Relaxed structures: Pnma YScO3(100) on P-43m Cu3VSe4(110)

1 cell of YScO3(100) on 1 of Cu3VSe4(110), with [001] along [001]; the film is strained by +2.4% and −0.6% in the plane and −0.5% along its normal. The learned potential PET-MAD placed the film on the substrate, for up to three pairs of terminations. DFT then relaxed up to 6 Å on each side of the interface, with the rest of the substrate held and the rest of the film rigid, and the same atoms of each slab alone.

The interface (18 Cu, 42 O, 14 Sc, 24 Se, 6 V and 14 Y atoms), relaxed in r2SCAN+rVV10:
118
Lattice="5.5464 0 0 0 7.8438 0 0 0 57.6" pbc="T T F"
Se 4.11 0.018 6.927
Cu 3.091 2.006 7.388
Cu 5.542 0.001 8.835
Se 1.463 5.954 8.785
Se 1.378 1.976 8.911
V 2.76 7.822 8.862
Cu 2.793 1.952 10.831
Cu 2.732 5.874 10.799
Se 4.127 7.818 10.77
Se 4.128 3.928 10.865
Se 1.415 2.002 12.781
Cu 0 3.922 12.781
V 2.773 3.922 12.781
Se 1.415 5.842 12.781
Cu 2.773 1.961 14.742
Se 4.131 3.922 14.702
Cu 2.773 5.883 14.742
Se 4.131 0 14.783
Cu 0 0 16.703
V 2.773 0 16.703
Se 1.415 1.92 16.703
Se 1.415 5.923 16.703
Se 4.131 0 18.624
Cu 2.773 1.961 18.664
Se 4.131 3.922 18.705
Cu 2.773 5.883 18.664
Se 1.415 2.002 20.625
Cu 0 3.922 20.625
V 2.773 3.922 20.625
Se 1.415 5.842 20.625
Se 4.131 3.922 22.546
Se 4.131 0 22.627
Cu 2.773 1.961 22.586
Cu 2.773 5.883 22.586
Cu 0 0 24.547
V 2.773 0 24.547
Se 1.415 1.92 24.547
Se 1.415 5.923 24.547
Se 4.131 0.001 26.465
Cu 2.737 1.941 26.527
Se 4.134 3.886 26.532
Cu 2.812 5.865 26.471
V 2.752 3.922 28.427
Cu 5.544 3.87 28.447
Se 1.358 5.834 28.363
Se 1.485 2.023 28.543
Se 4.077 3.933 30.398
Cu 2.306 5.528 30.428
O 1.515 1.525 32.096
O 1.527 5.878 32.075
O 4.451 7.575 32.563
Y 2.252 3.575 32.773
Sc 5.254 1.592 32.91
Sc 5.205 5.714 32.937
O 0.141 3.658 33.198
Y 2.373 7.664 33.175
O 3.473 2.174 34.016
O 3.48 5.068 34.013
O 0.606 1.178 34.676
O 0.589 6.111 34.672
Y 4.97 3.65 35.368
O 3.046 7.57 35.396
Sc 2.342 1.675 35.749
Sc 2.345 5.62 35.714
O 1.626 3.647 35.974
Y 5.182 7.568 36.083
O 4.018 2.213 36.841
O 4.016 5.09 36.836
O 1.264 1.175 37.476
O 1.263 6.127 37.475
Y 2.4 3.651 38.224
O 4.374 7.572 38.234
Sc 5.091 1.691 38.562
Sc 5.091 5.611 38.562
O 0.262 3.651 38.89
Y 2.236 7.573 38.899
O 3.373 2.207 39.649
O 3.372 5.095 39.649
O 0.6 1.175 40.318
O 0.597 6.125 40.319
Y 5.009 3.651 41.067
O 3.035 7.572 41.077
Sc 2.318 1.69 41.405
Sc 2.318 5.612 41.404
O 1.601 3.651 41.733
Y 5.173 7.572 41.743
O 4.036 2.207 42.492
O 4.037 5.095 42.492
O 1.264 1.175 43.161
O 1.263 6.127 43.16
Y 2.4 3.651 43.909
O 4.374 7.572 43.919
Sc 5.091 1.691 44.247
Sc 5.091 5.611 44.248
O 0.262 3.651 44.575
Y 2.236 7.573 44.585
O 3.373 2.207 45.335
O 3.372 5.095 45.335
O 0.625 1.165 45.956
O 0.625 6.138 45.955
Y 5 3.651 46.72
O 3.007 7.574 46.851
Sc 2.281 1.708 47.09
Sc 2.281 5.593 47.09
Y 5.232 7.572 47.442
O 1.583 3.652 47.455
O 4.049 2.182 48.101
O 4.052 5.123 48.098
O 1.141 1.161 48.78
O 1.141 6.142 48.779
Y 2.215 3.651 49.731
O 4.547 7.574 49.675
Sc 4.893 1.808 49.853
Sc 4.893 5.494 49.852
Y 2.42 7.574 50.006
O 0.13 3.652 50.278
O 3.071 1.834 50.7
O 3.07 5.469 50.697

The strained slab of Pnma YScO3(100) alone (42 O, 14 Sc and 14 Y atoms), relaxed in r2SCAN+rVV10:
70
Lattice="5.5464 0 0 0 7.8438 0 0 0 32" pbc="T T F"
O 1.529 1.544 6.71
O 1.529 5.759 6.712
O 4.469 7.573 7.123
Y 2.181 3.651 7.398
Sc 5.256 1.569 7.551
Sc 5.256 5.733 7.552
O 0.044 3.651 7.713
Y 2.388 7.575 7.683
O 3.468 2.213 8.62
O 3.468 5.086 8.621
O 0.56 1.195 9.303
O 0.557 6.1 9.306
Y 4.923 3.651 9.955
O 3.028 7.572 9.953
Sc 2.327 1.67 10.314
Sc 2.327 5.631 10.314
O 1.601 3.65 10.529
Y 5.156 7.572 10.691
O 3.984 2.216 11.443
O 3.983 5.085 11.443
O 1.237 1.174 12.071
O 1.236 6.127 12.07
Y 2.373 3.65 12.819
O 4.347 7.572 12.829
Sc 5.064 1.69 13.157
Sc 5.064 5.61 13.157
O 0.235 3.65 13.485
Y 2.209 7.572 13.494
O 3.346 2.206 14.245
O 3.345 5.095 14.244
O 0.573 1.174 14.913
O 0.57 6.125 14.914
Y 4.982 3.651 15.662
O 3.008 7.572 15.672
Sc 2.291 1.689 16
Sc 2.291 5.611 15.999
O 1.574 3.65 16.328
Y 5.146 7.572 16.338
O 4.009 2.206 17.087
O 4.01 5.095 17.087
O 1.237 1.174 17.756
O 1.236 6.127 17.755
Y 2.373 3.65 18.505
O 4.347 7.572 18.515
Sc 5.064 1.69 18.842
Sc 5.064 5.61 18.843
O 0.235 3.65 19.171
Y 2.209 7.572 19.18
O 3.346 2.206 19.93
O 3.345 5.095 19.93
O 0.598 1.165 20.551
O 0.598 6.137 20.55
Y 4.973 3.651 21.316
O 2.98 7.573 21.446
Sc 2.254 1.708 21.685
Sc 2.254 5.592 21.685
O 1.556 3.651 22.05
Y 5.205 7.572 22.037
O 4.022 2.181 22.696
O 4.025 5.122 22.693
O 1.113 1.161 23.375
O 1.114 6.142 23.374
Y 2.188 3.65 24.326
O 4.52 7.574 24.27
Sc 4.866 1.808 24.448
Sc 4.866 5.494 24.447
Y 2.393 7.573 24.601
O 0.103 3.652 24.873
O 3.044 1.833 25.296
O 3.043 5.468 25.292
